Relaxed surfaces of B2O3 (Cmc21)

Miller indices refer to the conventional cell with roughly a = 7.8 Å, b = 4.6 Å, c = 4.1 Å. A slab's termination, or an adsorbate's site, needn't be the most stable one. Unless it was free, the lattice is the bulk crystal's, which may come from another functional.

A (010) slab (20 B and 30 O atoms), relaxed in r2SCAN+rVV10:
50
Lattice="4.1243 0 0 0 7.7856 0 0 0 23.4511" pbc="T T F"
O 2.705 1.599 6.621
O 2.705 6.187 6.621
O 0.375 0 6.661
B 3.95 1.218 6.901
B 3.95 6.568 6.901
O 2.256 3.893 7.091
B 2.087 2.574 7.47
B 2.087 5.212 7.47
O 0.616 2.167 7.663
O 0.616 5.618 7.663
O 2.679 2.31 8.907
O 2.679 5.475 8.907
B 0.001 2.609 9.009
B 0.001 5.176 9.009
O 0.343 3.893 9.349
O 2.366 0 9.4
B 2.083 1.295 9.833
B 2.083 6.491 9.833
O 0.625 1.619 9.975
O 0.625 6.167 9.975
O 2.687 1.602 11.185
O 2.687 6.183 11.185
B 0.017 1.283 11.315
B 0.017 6.503 11.315
O 0.314 0 11.728
O 2.376 3.893 11.723
B 2.08 2.61 12.136
B 2.08 5.176 12.136
O 0.625 2.291 12.266
O 0.625 5.495 12.266
O 2.687 2.274 13.476
O 2.687 5.512 13.476
B 0.02 2.598 13.618
B 0.02 5.187 13.618
O 2.405 0 14.102
O 0.303 3.893 14.051
B 2.063 1.283 14.443
B 2.063 6.502 14.443
O 0.617 1.583 14.544
O 0.617 6.203 14.544
O 2.678 1.725 15.788
O 2.678 6.06 15.788
B 0.025 1.319 15.981
B 0.025 6.466 15.981
O 0.194 0 16.361
B 1.888 2.675 16.55
B 1.888 5.11 16.55
O 0.643 2.294 16.83
O 2.437 3.893 16.79
O 0.643 5.492 16.83

A (110) slab (20 B and 30 O atoms), relaxed in r2SCAN+rVV10 with the first 18 atoms held:
50
Lattice="4.1243 0 0 0 4.5194 0 0 0 31.6786" pbc="T T F"
O 0.611 3.735 12.182
O 0.291 1.454 12.878
B 0 2.767 13.17
O 2.673 3.121 13.223
O 0.611 3.147 14.5
B 2.062 3.5 14.554
O 2.353 0.294 14.845
O 2.673 2.533 15.542
B 0 2.75 15.825
B 2.062 1.185 15.853
O 0.611 1.402 16.137
O 0.291 3.641 16.833
B 0 0.435 17.125
O 2.673 0.788 17.178
O 0.611 0.814 18.456
B 2.062 1.167 18.509
O 2.353 2.481 18.8
O 2.673 0.2 19.497
O 0.648 3.304 6.646
O 2.399 0.392 6.951
B 1.896 3.67 6.969
O 2.687 2.64 7.561
B 2.07 1.326 7.94
B 0.027 2.892 7.86
O 0.625 1.514 8.218
O 0.237 3.746 8.955
B 0.005 0.561 9.216
O 2.68 0.95 9.263
O 0.615 0.95 10.543
B 2.063 1.311 10.598
O 2.348 2.623 10.895
O 2.676 0.342 11.58
B 0.002 0.56 11.868
B 2.062 3.518 11.901
B 4.124 0.417 19.778
B 2.064 3.375 19.811
O 0.614 3.592 20.098
O 0.286 1.312 20.783
B 0.001 2.624 21.081
O 2.677 2.985 21.135
O 0.618 2.985 22.416
B 2.067 3.374 22.462
O 2.299 0.188 22.723
O 2.688 2.421 23.461
B 0.008 2.608 23.739
B 2.089 1.043 23.818
O 0.625 1.294 24.117
B 3.959 0.264 24.709
O 0.337 3.543 24.727
O 2.71 0.631 25.032

A (010) slab (32 B and 48 O atoms), relaxed in r2SCAN+rVV10 with the first 28 atoms held:
80
Lattice="4.1243 0 0 0 7.7856 0 0 0 30.339" pbc="T T F"
B 2.062 2.614 12.135
B 2.062 5.172 12.135
O 0.611 2.282 12.269
O 0.611 5.503 12.269
O 2.673 2.282 13.478
O 2.673 5.503 13.478
B 0 2.614 13.612
B 0 5.172 13.612
O 2.353 0 14.015
O 0.291 3.893 14.028
B 2.062 1.279 14.431
B 2.062 6.506 14.431
O 0.611 1.611 14.565
O 0.611 6.175 14.565
O 2.673 1.611 15.774
O 2.673 6.175 15.774
B 0 1.279 15.908
B 0 6.506 15.908
O 0.291 0 16.324
O 2.353 3.893 16.311
B 2.062 2.614 16.727
B 2.062 5.172 16.727
O 0.611 2.282 16.861
O 0.611 5.503 16.861
O 2.673 2.282 18.07
O 2.673 5.503 18.07
B 0 2.614 18.204
B 0 5.172 18.204
O 2.689 1.599 6.619
O 2.689 6.187 6.619
O 0.358 0 6.653
B 3.934 1.218 6.898
B 3.934 6.568 6.898
O 2.239 3.893 7.09
B 2.07 2.573 7.469
B 2.07 5.212 7.469
O 0.6 2.166 7.661
O 0.6 5.62 7.661
O 2.663 2.31 8.906
O 2.663 5.476 8.906
B 4.109 2.609 9.006
B 4.109 5.176 9.006
O 0.327 3.893 9.346
O 2.349 0 9.402
B 2.066 1.295 9.834
B 2.066 6.49 9.834
O 0.609 1.621 9.974
O 0.609 6.165 9.974
O 2.67 1.605 11.185
O 2.67 6.18 11.185
B 4.124 1.282 11.313
B 4.124 6.503 11.313
O 0.294 0 11.721
O 2.354 3.893 11.717
O 2.356 0 18.617
O 0.292 3.893 18.622
B 2.062 1.282 19.026
B 2.062 6.503 19.026
O 0.608 1.605 19.154
O 0.608 6.18 19.154
O 2.671 1.621 20.365
O 2.671 6.165 20.365
B 0.004 1.295 20.505
B 0.004 6.49 20.505
O 0.287 0 20.937
O 2.389 3.893 20.993
B 2.047 2.609 21.333
B 2.047 5.176 21.333
O 0.601 2.31 21.433
O 0.601 5.476 21.433
O 2.662 2.166 22.678
O 2.662 5.62 22.678
B 0.008 2.573 22.87
B 0.008 5.212 22.87
O 0.177 3.893 23.249
B 1.872 1.218 23.441
B 1.872 6.568 23.441
O 2.42 0 23.686
O 0.627 1.599 23.72
O 0.627 6.187 23.72

A (023) slab (36 B and 54 O atoms), relaxed in r2SCAN+rVV10 with the first 30 atoms held:
90
Lattice="7.7856 0 0 3.8928 8.0283 0 0 0 23.2478" pbc="T T F"
O 6.175 5.07 10.131
O 9.396 5.07 10.131
B 5.172 7.9 10.128
B 10.399 7.9 10.128
O 7.786 0.378 10.164
O 2.282 1.003 10.163
O 5.503 1.003 10.163
B 6.506 3.604 10.297
B 9.065 3.604 10.297
O 7.786 3.397 10.76
O 2.282 3.1 11.311
O 5.503 3.1 11.311
B 6.506 5.93 11.308
B 9.065 5.93 11.308
O 7.786 6.436 11.344
O 5.503 7.062 11.342
O 10.068 7.062 11.342
B 2.614 1.634 11.477
B 5.172 1.634 11.477
O 3.893 1.427 11.94
O 1.611 1.13 12.49
O 6.175 1.13 12.49
B 2.614 3.96 12.487
B 5.172 3.96 12.487
O 3.893 4.467 12.523
O 6.175 5.092 12.522
O 9.396 5.092 12.522
B 5.172 7.693 12.656
B 10.399 7.693 12.656
O 3.893 7.485 13.119
O 3.893 5.776 6.141
O 1.426 2.919 6.639
O 6.36 2.919 6.639
O 5.946 6.906 6.599
O 9.625 6.906 6.599
O 7.786 0.965 6.731
B 5.111 5.872 6.748
B 10.46 5.872 6.748
B 1.183 1.629 6.939
B 6.603 1.629 6.939
O 2.17 0.991 7.745
O 5.615 0.991 7.745
B 6.535 3.811 7.74
B 9.036 3.811 7.74
O 5.442 4.92 7.784
O 10.129 4.92 7.784
B 6.46 7.505 7.801
B 9.111 7.505 7.801
O 7.786 4.409 7.882
O 7.786 7.398 8.155
O 3.893 2.304 8.899
B 2.602 1.841 8.957
B 5.183 1.841 8.957
O 1.614 2.98 8.991
O 6.171 2.98 8.991
O 5.523 7.029 8.957
O 10.048 7.029 8.957
B 5.181 5.575 9.158
B 10.39 5.575 9.158
O 3.893 5.373 9.594
B 1.3 2.008 13.646
B 6.486 2.008 13.646
O 7.786 2.503 13.68
O 2.285 3.131 13.685
O 5.5 3.131 13.685
O 6.194 7.199 13.652
O 9.377 7.199 13.652
B 6.512 5.745 13.845
B 9.059 5.745 13.845
O 7.786 5.508 14.306
O 1.601 1.186 14.873
O 6.185 1.186 14.873
O 5.474 5.242 14.856
O 10.097 5.242 14.856
O 3.893 0.439 15.045
B 6.492 8.002 14.981
B 9.079 8.002 14.981
B 2.61 3.713 15.089
B 5.176 3.713 15.089
O 3.893 3.509 15.496
B 5.105 6.216 15.839
B 10.466 6.216 15.839
B 1.12 2.019 15.967
B 6.666 2.019 15.967
O 1.647 3.232 16.037
O 6.138 3.232 16.037
O 5.963 7.221 16.048
O 9.608 7.221 16.048
O 3.893 6.123 16.446
O 7.786 1.612 16.629

A (110) slab (12 B and 18 O atoms), relaxed in r2SCAN+rVV10:
30
Lattice="4.1243 0 0 0 4.5194 0 0 0 23.7681" pbc="T T F"
O 0.65 3.309 6.642
O 2.403 0.394 6.946
B 1.898 3.675 6.964
O 2.689 2.644 7.554
B 2.072 1.328 7.933
B 0.029 2.897 7.855
O 0.628 1.514 8.211
O 0.239 3.746 8.952
B 0.008 0.56 9.212
O 2.683 0.953 9.258
O 0.619 0.949 10.539
B 2.065 1.313 10.596
O 2.35 2.623 10.899
O 2.68 0.341 11.575
B 0.004 0.562 11.865
B 2.066 3.519 11.903
O 0.618 3.739 12.193
O 0.288 1.458 12.869
B 0.003 2.768 13.172
O 2.681 3.132 13.229
O 0.621 3.127 14.51
B 2.07 3.521 14.557
O 2.301 0.334 14.816
O 2.69 2.566 15.557
B 0.01 2.752 15.835
B 2.091 1.184 15.913
O 0.627 1.437 16.214
B 3.96 0.406 16.804
O 0.341 3.687 16.822
O 2.713 0.772 17.126

A (100) slab (12 B and 18 O atoms), relaxed in r2SCAN+rVV10:
30
Lattice="4.1243 0 0 0 4.5919 0 0 0 24.1868" pbc="T T F"
O 0.696 0.526 6.501
O 2.759 4.066 6.501
B 1.938 0.396 7.047
B 4 4.196 7.047
O 2.331 1.102 8.166
O 0.269 3.49 8.166
B 2.074 0.744 9.476
B 0.012 3.848 9.476
O 0.625 0.599 9.824
O 2.688 3.993 9.824
O 2.689 1.699 10.457
O 0.627 2.893 10.457
B 0.011 1.557 10.806
B 2.074 3.035 10.806
O 0.29 1.16 12.093
O 2.352 3.432 12.093
B 0.011 1.557 13.381
B 2.074 3.035 13.381
O 2.689 1.699 13.729
O 0.627 2.893 13.729
O 0.625 0.599 14.363
O 2.688 3.993 14.363
B 2.074 0.744 14.711
B 0.012 3.848 14.711
O 2.331 1.102 16.02
O 0.269 3.49 16.02
B 1.938 0.396 17.14
B 4 4.196 17.14
O 0.696 0.526 17.685
O 2.759 4.066 17.685

A (010) slab (20 B and 30 O atoms), relaxed in r2SCAN+rVV10:
50
Lattice="4.1243 0 0 0 7.7856 0 0 0 23.4511" pbc="T T F"
O 2.705 1.598 6.619
O 2.705 6.188 6.619
O 0.374 0 6.668
B 3.948 1.217 6.902
B 3.948 6.569 6.902
O 2.259 3.893 7.083
B 2.087 2.576 7.464
B 2.087 5.21 7.464
O 0.615 2.171 7.66
O 0.615 5.615 7.66
O 2.679 2.313 8.907
O 2.679 5.473 8.907
B 0 2.612 9.01
B 0 5.174 9.01
O 2.368 0 9.396
O 0.345 3.893 9.352
B 2.083 1.293 9.831
B 2.083 6.493 9.831
O 0.625 1.616 9.974
O 0.625 6.169 9.974
O 2.687 1.6 11.185
O 2.687 6.185 11.185
B 0.018 1.281 11.317
B 0.018 6.505 11.317
O 0.316 0 11.73
O 2.378 3.893 11.721
B 2.08 2.612 12.135
B 2.08 5.173 12.135
O 0.625 2.293 12.266
O 0.625 5.493 12.266
O 2.687 2.276 13.477
O 2.687 5.509 13.477
B 0.021 2.6 13.62
B 0.021 5.186 13.62
O 2.407 0 14.099
O 0.306 3.893 14.055
B 2.062 1.281 14.441
B 2.062 6.505 14.441
O 0.617 1.58 14.544
O 0.617 6.205 14.544
O 2.677 1.722 15.791
O 2.677 6.063 15.791
B 0.025 1.317 15.987
B 0.025 6.468 15.987
O 0.196 0 16.368
B 1.886 2.676 16.549
B 1.886 5.11 16.549
O 0.643 2.295 16.832
O 2.436 3.893 16.783
O 0.643 5.491 16.832
